Relaxed point defects in CsNa2AuS2 (Pnnm)

Each is one defect in a periodic cell, named by the atoms that it adds and removes. Nearby atoms may have rearranged, and its site needn't be the most stable one. Unless it was free, the lattice is the bulk crystal's, which may come from another functional.

Sm in place of one Na atom (Au8Cs8Na15S16Sm, charge +2), loosely relaxed in r2SCAN+rVV10:
48
Lattice="7.0413 0 9.5941 -7.0413 0 9.5941 7.0413 -10.4846 0" pbc="T T T"
Na 6.573 -7.686 2.392
Cs 3.464 -5.261 2.415
Na 0.266 -3.055 2.455
Na 3.67 -1.921 4.717
Na 3.247 -8.304 4.845
S 5.653 -7.094 4.768
Au 0.042 -5.278 4.855
S 1.405 -3.416 4.87
Cs 0.014 -0.041 4.888
Cs 3.885 -4.956 6.692
S 9.064 -8.659 7.147
Au 10.535 -10.422 7.174
Na 6.78 -7.333 7.179
S 4.975 -1.689 7.156
Na 0.266 -3.305 7.337
S -2.056 -1.729 7.26
Au 3.61 -10.369 7.386
S 2.137 -8.574 7.367
Cs 6.901 -10.293 9.595
Na 10.157 -8.458 9.594
S -1.641 -7.158 9.593
Sm 2.792 -7.184 9.593
S 5.461 -6.984 9.593
Au 0.061 -5.681 9.594
Au 6.91 -5.191 9.592
S 1.988 -4.407 9.595
S 8.414 -3.487 9.592
Na 3.827 -2.182 9.594
Na -3.37 -2.131 9.593
Cs 7.039 -0.108 9.59
Au 3.611 -10.375 11.8
S 2.138 -8.579 11.817
Na 0.269 -3.305 11.852
S -2.057 -1.737 11.925
Au 10.537 -10.422 12.012
S 9.063 -8.66 12.043
Na 6.782 -7.332 12.005
S 4.979 -1.687 12.03
Cs 3.885 -4.95 12.488
Na 3.244 -8.301 14.341
Au 0.047 -5.278 14.333
S 1.409 -3.416 14.319
Cs 0.009 -0.04 14.299
S 5.652 -7.097 14.415
Na 3.672 -1.922 14.469
Na 0.264 -3.054 16.731
Na 6.576 -7.679 16.794
Cs 3.464 -5.258 16.771

Sm in place of one Na atom (Au8Cs8Na15S16Sm), loosely relaxed in r2SCAN+rVV10:
48
Lattice="7.0413 0 9.5941 -7.0413 0 9.5941 7.0413 -10.4846 0" pbc="T T T"
Cs 0.151 -0.13 0.164
Na 6.562 -7.206 2.434
Cs 3.454 -5.245 2.511
Cs 7.054 -10.419 4.78
S 1.429 -3.438 4.806
Na 3.753 -2.074 4.764
Na 3.259 -8.417 4.932
S 5.508 -6.97 4.917
Au 6.997 -5.2 4.903
Cs 3.581 -5.04 7.095
S -1.969 -1.792 7.135
Au 10.586 -10.417 7.194
S 9.123 -8.641 7.173
Na 0.258 -3.199 7.219
Na 7.33 -3.036 7.226
S 5.01 -1.701 7.199
S 2.02 -8.759 7.329
Na 6.749 -7.425 7.254
Au -3.447 -0.042 7.578
Na -2.896 -2.676 9.515
Cs 0.209 -0.156 9.546
Na 10.321 -8.346 9.608
S -1.549 -6.894 9.553
S 5.472 -6.877 9.613
Au 0.061 -5.253 9.559
Au 7.03 -5.188 9.605
S 1.588 -3.529 9.6
S 8.556 -3.496 9.61
Na 3.84 -2.097 9.616
Sm 3.091 -8.124 9.738
Au -3.029 -0.105 10.643
Au 10.592 -10.434 12.025
S 9.137 -8.654 12.047
Na 6.742 -7.475 11.951
Na 0.228 -3.244 11.985
Na 7.282 -3.139 12.014
S -2.055 -1.937 12.025
S 4.994 -1.742 12.047
S 1.876 -8.291 12.056
Cs 3.569 -5.045 12.195
Na 3.266 -8.345 14.308
Cs -0.023 -0.056 14.302
S 5.628 -7.073 14.366
Au 7.058 -5.264 14.377
S 1.437 -3.428 14.428
Na 3.696 -1.969 14.462
Cs 3.474 -5.286 16.663
Na 6.705 -7.449 16.807

Sm in place of one Na atom (Au8Cs8Na15S16Sm, charge +1, atomic moments summing to 0.4 μB), loosely relaxed in r2SCAN+rVV10:
48
Lattice="7.0413 0 9.5941 -7.0413 0 9.5941 7.0413 -10.4846 0" pbc="T T T"
Cs 3.571 -5.242 2.391
Na 3.308 -8.36 4.768
Au 0.001 -5.214 4.769
Au 7.049 -5.223 4.828
S 1.457 -3.431 4.795
Na 3.747 -2.056 4.786
Cs 0.02 -0.017 4.835
S 5.59 -7.007 4.852
Cs 3.573 -5.07 7.085
Au 10.572 -10.452 7.198
S 2.043 -8.686 7.168
S 9.129 -8.663 7.216
Na 6.809 -7.402 7.201
Na 0.232 -3.184 7.213
Na 7.287 -3.095 7.181
S -2.06 -1.786 7.184
S 4.983 -1.75 7.178
Au 3.566 -10.464 7.31
Na 10.392 -8.35 9.596
Sm 3.149 -8.264 9.59
S -1.293 -7.147 9.605
S 5.511 -7.019 9.598
Au 0.194 -5.387 9.594
Au 7.002 -5.257 9.593
S 1.521 -3.505 9.586
S 8.475 -3.521 9.592
Na 3.782 -2.092 9.595
Na -3.312 -2.049 9.595
Cs 0.091 -0.097 9.594
Cs 6.955 -0.085 9.593
Au 3.589 -10.468 11.86
Au 10.574 -10.455 11.987
S 2.061 -8.693 12.017
S 9.125 -8.671 11.974
Na 6.822 -7.379 11.993
Na 0.251 -3.185 11.967
Na 7.301 -3.094 12.005
S -2.049 -1.8 11.997
S 4.991 -1.749 12.008
Na -0.267 -7.341 12.072
Cs 3.581 -5.064 12.094
S 5.582 -6.995 14.338
Na 3.302 -8.347 14.42
S 1.454 -3.432 14.395
Na 3.742 -2.051 14.392
Cs 0.006 -0.014 14.35
Na 6.743 -7.352 16.722
Cs 3.553 -5.236 16.795

Sm in place of one Na atom (Au8Cs8Na15S16Sm, charge +2), loosely relaxed in HSE06:
48
Lattice="7.0413 0 9.5941 -7.0413 0 9.5941 7.0413 -10.4846 0" pbc="T T T"
Na 6.546 -7.719 2.383
Cs 3.466 -5.266 2.402
Na 0.29 -3.017 2.457
Na 3.705 -1.955 4.714
Na 3.224 -8.261 4.844
S 5.654 -7.088 4.762
Au 0.043 -5.279 4.855
S 1.414 -3.427 4.868
Cs 0.005 -0.054 4.902
Cs 3.871 -4.928 6.7
S 9.057 -8.667 7.146
Au 10.532 -10.426 7.179
Na 6.742 -7.383 7.18
S 4.976 -1.687 7.159
Na 0.297 -3.265 7.334
S -2.047 -1.713 7.265
Au 3.614 -10.357 7.392
S 2.151 -8.555 7.388
Cs 6.906 -10.303 9.594
Na 10.125 -8.407 9.595
Sm 2.797 -7.18 9.594
S -1.649 -7.139 9.59
S 5.434 -6.977 9.591
Au 0.063 -5.672 9.594
Au 6.89 -5.19 9.592
S 2.006 -4.439 9.597
S 8.404 -3.491 9.594
Na -3.344 -2.173 9.591
Na 3.865 -2.246 9.593
Cs 7.029 -0.131 9.591
Au 3.613 -10.363 11.795
S 2.153 -8.56 11.798
Na 0.299 -3.266 11.857
S -2.048 -1.72 11.919
Au 10.533 -10.425 12.008
S 9.056 -8.668 12.045
Na 6.744 -7.381 12.002
S 4.978 -1.685 12.024
Cs 3.874 -4.926 12.486
Na 3.22 -8.258 14.344
Au 0.046 -5.278 14.333
S 1.418 -3.427 14.323
Cs 0.001 -0.053 14.285
S 5.653 -7.09 14.418
Na 3.707 -1.954 14.471
Na 0.288 -3.018 16.731
Na 6.549 -7.712 16.798
Cs 3.466 -5.264 16.784

Sm in place of one Na atom (Au8Cs8Na15S16Sm, charge +1, atomic moments summing to 0.4 μB), loosely relaxed in HSE06:
48
Lattice="7.0413 0 9.5941 -7.0413 0 9.5941 7.0413 -10.4846 0" pbc="T T T"
Cs 3.567 -5.235 2.391
Na 0.293 -3.054 2.414
Na 6.74 -7.395 2.464
Na 3.269 -8.309 4.78
S 5.585 -7.001 4.845
Au 0.004 -5.219 4.771
Au 7.051 -5.228 4.823
S 1.46 -3.441 4.799
Na 3.78 -2.103 4.783
Cs 0.011 -0.03 4.845
Cs 3.569 -5.047 7.083
Au 10.576 -10.452 7.195
S 2.07 -8.673 7.22
S 9.123 -8.672 7.21
Na 6.777 -7.44 7.197
Na 0.267 -3.13 7.219
S -2.056 -1.773 7.189
S 4.995 -1.741 7.178
Au 3.577 -10.454 7.321
Sm 3.179 -8.268 9.592
Na 10.353 -8.309 9.597
S -1.314 -7.134 9.598
S 5.49 -7.024 9.595
Au 0.179 -5.381 9.593
Au 6.985 -5.264 9.593
S 1.521 -3.513 9.59
S 8.471 -3.54 9.594
Na -3.285 -2.105 9.592
Na 3.807 -2.145 9.592
Cs 0.079 -0.101 9.595
Cs 6.936 -0.084 9.593
Au 3.59 -10.457 11.856
Au 10.577 -10.454 11.991
S 2.085 -8.673 11.969
S 9.12 -8.677 11.982
Na 6.783 -7.429 11.993
Na 0.279 -3.129 11.967
S -2.05 -1.782 11.991
S 4.998 -1.742 12.005
Cs 3.578 -5.044 12.097
S 5.58 -6.992 14.341
Cs 0.001 -0.026 14.338
Na 3.265 -8.299 14.412
S 1.461 -3.446 14.392
Na 3.776 -2.1 14.397
Na 6.718 -7.404 16.726
Cs 3.557 -5.231 16.798
Na 0.287 -3.054 16.773

Sm in place of one Na atom (Au8Cs8Na15S16Sm), relaxed in HSE06:
48
Lattice="7.0413 0 9.5941 -7.0413 0 9.5941 7.0413 -10.4846 0" pbc="T T T"
Cs 0.141 -0.117 0.162
Na 6.528 -7.248 2.428
Cs 3.454 -5.234 2.509
Cs 7.053 -10.422 4.782
S 1.438 -3.448 4.811
Na 3.783 -2.1 4.76
Na 3.222 -8.373 4.935
S 5.501 -6.963 4.913
Au 6.995 -5.205 4.899
Cs 3.582 -5.035 7.102
S -1.975 -1.787 7.14
Au 10.587 -10.413 7.189
S 9.117 -8.647 7.162
Na 0.292 -3.144 7.22
S 5.015 -1.692 7.196
Na 6.717 -7.463 7.25
S 2.044 -8.739 7.368
Au -3.445 -0.037 7.572
S -1.554 -6.886 9.548
Na -2.885 -2.69 9.53
Cs 0.18 -0.18 9.55
Na 10.277 -8.29 9.603
S 5.457 -6.888 9.613
Au 0.054 -5.248 9.554
Au 7.011 -5.192 9.611
S 1.59 -3.537 9.598
S 8.55 -3.513 9.612
Na 3.872 -2.141 9.611
Sm 3.111 -8.131 9.747
Au -3.028 -0.098 10.69
Na 6.706 -7.532 11.95
Au 10.592 -10.435 12.02
S 9.13 -8.665 12.047
S 1.885 -8.254 12.017
Na 0.27 -3.2 11.985
Na 7.322 -3.093 12.016
S -2.037 -1.938 12.027
S 5.002 -1.732 12.042
Cs 3.569 -5.039 12.191
Na 3.237 -8.312 14.291
Cs -0.043 -0.078 14.288
S 5.631 -7.073 14.367
Au 7.063 -5.269 14.381
S 1.442 -3.442 14.432
Na 3.725 -2.007 14.457
Cs 3.483 -5.296 16.663
Na 6.679 -7.5 16.81
Na 0.321 -2.993 16.824
